Relaxed structures from a DFT study of Ga2O3 (C2/m); β-gallia-type structure, axes b < c < a, β = 104°, in uniaxial strain normal to (100)

They can include metastable forms, forms that only their symmetry keeps from distorting, and reference structures, such as a clean host or a free molecule. Many lattices were held, and may come from another functional.

The crystal (Ga2O3), relaxed in r2SCAN with its uniaxial tensile strain held at 1.2% and no other strain:
{"group": "C2/m", "cell": {"a": 12.412, "b": 3.045, "c": 5.818, "beta": 103.62}, "sites": [["Ga", "4i", 0.0896, 0, 0.7939], ["Ga", "4i", 0.1586, 0.5, 0.3147], ["O", "4i", 0.0033, 0.5, 0.7426], ["O", "4i", 0.1629, 0, 0.1084], ["O", "4i", 0.1738, 0, 0.5646]]}

The crystal (Ga2O3), relaxed in r2SCAN with its uniaxial tensile strain held at 3% and no other strain:
{"group": "C2/m", "cell": {"a": 12.62, "b": 3.045, "c": 5.818, "beta": 103.38}, "sites": [["Ga", "4i", 0.0882, 0, 0.7924], ["Ga", "4i", 0.1584, 0.5, 0.3152], ["O", "4i", 0.0027, 0.5, 0.7412], ["O", "4i", 0.1608, 0, 0.1075], ["O", "4i", 0.1744, 0, 0.5663]]}

The crystal (Ga2O3), relaxed in r2SCAN with its uniaxial tensile strain held at 6% and no other strain:
{"group": "C2/m", "cell": {"a": 12.969, "b": 3.045, "c": 5.818, "beta": 103.03}, "sites": [["Ga", "4i", 0.0869, 0, 0.7914], ["Ga", "4i", 0.1571, 0.5, 0.3173], ["O", "4i", 0.003, 0.5, 0.7404], ["O", "4i", 0.1578, 0, 0.1078], ["O", "4i", 0.1745, 0, 0.5677]]}

The crystal (Ga2O3), relaxed in r2SCAN with its uniaxial tensile strain held at 12% and no other strain:
{"group": "C2/m", "cell": {"a": 13.68, "b": 3.045, "c": 5.818, "beta": 102.61}, "sites": [["Ga", "4i", 0.0876, 0, 0.2933], ["Ga", "4i", 0.1413, 0.5, 0.8199], ["O", "4i", 0.0076, 0.5, 0.246], ["O", "4i", 0.1519, 0, 0.6115], ["O", "4i", 0.1634, 0, 0.0565]]}

The crystal (Ga2O3), relaxed in r2SCAN with its uniaxial tensile strain held at 7.5% and no other strain:
{"group": "C2/m", "cell": {"a": 13.145, "b": 3.045, "c": 5.818, "beta": 102.9}, "sites": [["Ga", "4i", 0.0866, 0, 0.2914], ["Ga", "4i", 0.1553, 0.5, 0.8185], ["O", "4i", 0.0036, 0.5, 0.2407], ["O", "4i", 0.1564, 0, 0.6084], ["O", "4i", 0.1737, 0, 0.0671]]}

The crystal (Ga2O3), relaxed in r2SCAN with its uniaxial tensile strain held at 10.5% and no other strain:
{"group": "C2/m", "cell": {"a": 13.502, "b": 3.045, "c": 5.818, "beta": 102.7}, "sites": [["Ga", "4i", 0.087, 0, 0.2921], ["Ga", "4i", 0.1477, 0.5, 0.8204], ["O", "4i", 0.0058, 0.5, 0.2431], ["O", "4i", 0.1535, 0, 0.6104], ["O", "4i", 0.1687, 0, 0.062]]}

The crystal (Ga2O3), relaxed in r2SCAN with its uniaxial tensile strain held at 9.75% and no other strain:
{"group": "C2/m", "cell": {"a": 13.412, "b": 3.045, "c": 5.818, "beta": 102.73}, "sites": [["Ga", "4i", 0.0868, 0, 0.7918], ["Ga", "4i", 0.1508, 0.5, 0.3203], ["O", "4i", 0.0051, 0.5, 0.7421], ["O", "4i", 0.1543, 0, 0.1099], ["O", "4i", 0.1709, 0, 0.5644]]}

The crystal (Ga2O3), relaxed in r2SCAN with its uniaxial tensile strain held at 9% and no other strain:
{"group": "C2/m", "cell": {"a": 13.323, "b": 3.045, "c": 5.818, "beta": 102.78}, "sites": [["Ga", "4i", 0.0867, 0, 0.2916], ["Ga", "4i", 0.1528, 0.5, 0.8198], ["O", "4i", 0.0045, 0.5, 0.2415], ["O", "4i", 0.1551, 0, 0.6093], ["O", "4i", 0.1723, 0, 0.0659]]}

The crystal (Ga2O3), relaxed in PBEsol with its uniaxial tensile strain held at 1.2% and no other strain:
{"group": "C2/m", "cell": {"a": 12.43, "b": 3.052, "c": 5.816, "beta": 103.54}, "sites": [["Ga", "4i", 0.0894, 0, 0.2941], ["Ga", "4i", 0.1587, 0.5, 0.8147], ["O", "4i", 0.0032, 0.5, 0.2426], ["O", "4i", 0.1637, 0, 0.6087], ["O", "4i", 0.1738, 0, 0.0641]]}

The crystal (Ga2O3), relaxed in PBEsol with its uniaxial tensile strain held at 3% and no other strain:
{"group": "C2/m", "cell": {"a": 12.638, "b": 3.052, "c": 5.816, "beta": 103.29}, "sites": [["Ga", "4i", 0.0881, 0, 0.7928], ["Ga", "4i", 0.1583, 0.5, 0.3154], ["O", "4i", 0.0027, 0.5, 0.7412], ["O", "4i", 0.1614, 0, 0.1079], ["O", "4i", 0.1745, 0, 0.566]]}

The crystal (Ga2O3), relaxed in PBEsol with its uniaxial tensile strain held at 6% and no other strain:
{"group": "C2/m", "cell": {"a": 12.987, "b": 3.052, "c": 5.816, "beta": 102.93}, "sites": [["Ga", "4i", 0.0866, 0, 0.7917], ["Ga", "4i", 0.1571, 0.5, 0.3173], ["O", "4i", 0.0029, 0.5, 0.7403], ["O", "4i", 0.1582, 0, 0.108], ["O", "4i", 0.1747, 0, 0.5677]]}

The crystal (Ga2O3), relaxed in PBEsol with its uniaxial tensile strain held at 12% and no other strain:
{"group": "C2/m", "cell": {"a": 13.704, "b": 3.052, "c": 5.816, "beta": 102.6}, "sites": [["Ga", "4i", 0.0872, 0, 0.293], ["Ga", "4i", 0.1421, 0.5, 0.8204], ["O", "4i", 0.0073, 0.5, 0.2452], ["O", "4i", 0.1522, 0, 0.6118], ["O", "4i", 0.1647, 0, 0.058]]}

The crystal (Ga2O3), relaxed in PBEsol with its uniaxial tensile strain held at 7.5% and no other strain:
{"group": "C2/m", "cell": {"a": 13.164, "b": 3.052, "c": 5.816, "beta": 102.8}, "sites": [["Ga", "4i", 0.0863, 0, 0.7916], ["Ga", "4i", 0.1557, 0.5, 0.3186], ["O", "4i", 0.0034, 0.5, 0.7404], ["O", "4i", 0.1568, 0, 0.1086], ["O", "4i", 0.1742, 0, 0.5676]]}

The crystal (Ga2O3), relaxed in PBEsol with its uniaxial tensile strain held at 10.5% and no other strain:
{"group": "C2/m", "cell": {"a": 13.523, "b": 3.052, "c": 5.816, "beta": 102.64}, "sites": [["Ga", "4i", 0.0865, 0, 0.7919], ["Ga", "4i", 0.1489, 0.5, 0.3207], ["O", "4i", 0.0054, 0.5, 0.7423], ["O", "4i", 0.1538, 0, 0.1104], ["O", "4i", 0.17, 0, 0.5635]]}

The crystal (Ga2O3), relaxed in PBEsol with its uniaxial tensile strain held at 9% and no other strain:
{"group": "C2/m", "cell": {"a": 13.342, "b": 3.052, "c": 5.816, "beta": 102.7}, "sites": [["Ga", "4i", 0.0862, 0, 0.2915], ["Ga", "4i", 0.1533, 0.5, 0.8198], ["O", "4i", 0.0042, 0.5, 0.241], ["O", "4i", 0.1554, 0, 0.6093], ["O", "4i", 0.1729, 0, 0.0664]]}

The crystal (Ga2O3), relaxed in RPBE with its uniaxial tensile strain held at 1.2% and no other strain:
{"group": "C2/m", "cell": {"a": 12.748, "b": 3.111, "c": 5.931, "beta": 103.49}, "sites": [["Ga", "4i", 0.0888, 0, 0.2941], ["Ga", "4i", 0.158, 0.5, 0.8149], ["O", "4i", 0.004, 0.5, 0.2423], ["O", "4i", 0.1611, 0, 0.609], ["O", "4i", 0.1743, 0, 0.0664]]}

The crystal (Ga2O3), relaxed in RPBE with its uniaxial tensile strain held at 3% and no other strain:
{"group": "C2/m", "cell": {"a": 12.962, "b": 3.111, "c": 5.931, "beta": 103.26}, "sites": [["Ga", "4i", 0.0878, 0, 0.2932], ["Ga", "4i", 0.1575, 0.5, 0.8158], ["O", "4i", 0.004, 0.5, 0.2417], ["O", "4i", 0.1594, 0, 0.6087], ["O", "4i", 0.1746, 0, 0.0676]]}

The crystal (Ga2O3), relaxed in RPBE with its uniaxial tensile strain held at 6% and no other strain:
{"group": "C2/m", "cell": {"a": 13.323, "b": 3.111, "c": 5.931, "beta": 102.95}, "sites": [["Ga", "4i", 0.087, 0, 0.7929], ["Ga", "4i", 0.1551, 0.5, 0.3184], ["O", "4i", 0.0051, 0.5, 0.7419], ["O", "4i", 0.1567, 0, 0.1098], ["O", "4i", 0.1736, 0, 0.5672]]}

The crystal (Ga2O3), relaxed in RPBE with its uniaxial tensile strain held at 9% and no other strain:
{"group": "C2/m", "cell": {"a": 13.692, "b": 3.111, "c": 5.931, "beta": 102.8}, "sites": [["Ga", "4i", 0.0881, 0, 0.7939], ["Ga", "4i", 0.1452, 0.5, 0.32], ["O", "4i", 0.0079, 0.5, 0.7454], ["O", "4i", 0.1539, 0, 0.1121], ["O", "4i", 0.1671, 0, 0.5598]]}

The crystal (Ga2O3), relaxed in RPBE with its uniaxial tensile strain held at 4.5% and no other strain:
{"group": "C2/m", "cell": {"a": 13.142, "b": 3.111, "c": 5.931, "beta": 103.09}, "sites": [["Ga", "4i", 0.0873, 0, 0.7929], ["Ga", "4i", 0.1565, 0.5, 0.317], ["O", "4i", 0.0044, 0.5, 0.7417], ["O", "4i", 0.158, 0, 0.1091], ["O", "4i", 0.1743, 0, 0.5677]]}

The crystal (Ga2O3), relaxed in RPBE with its uniaxial tensile strain held at 8.25% and no other strain:
{"group": "C2/m", "cell": {"a": 13.599, "b": 3.111, "c": 5.931, "beta": 102.83}, "sites": [["Ga", "4i", 0.0875, 0, 0.7932], ["Ga", "4i", 0.1491, 0.5, 0.3199], ["O", "4i", 0.0068, 0.5, 0.7439], ["O", "4i", 0.1547, 0, 0.1113], ["O", "4i", 0.17, 0, 0.5632]]}

The crystal (Ga2O3), relaxed in RPBE with its uniaxial tensile strain held at 7.88% and no other strain:
{"group": "C2/m", "cell": {"a": 13.553, "b": 3.111, "c": 5.931, "beta": 102.84}, "sites": [["Ga", "4i", 0.0873, 0, 0.7931], ["Ga", "4i", 0.1506, 0.5, 0.3198], ["O", "4i", 0.0064, 0.5, 0.7434], ["O", "4i", 0.1551, 0, 0.111], ["O", "4i", 0.1711, 0, 0.5643]]}

The crystal (Ga2O3), relaxed in RPBE with its uniaxial tensile strain held at 7.5% and no other strain:
{"group": "C2/m", "cell": {"a": 13.506, "b": 3.111, "c": 5.931, "beta": 102.86}, "sites": [["Ga", "4i", 0.0872, 0, 0.7931], ["Ga", "4i", 0.1517, 0.5, 0.3196], ["O", "4i", 0.0061, 0.5, 0.743], ["O", "4i", 0.1554, 0, 0.1108], ["O", "4i", 0.1717, 0, 0.5651]]}
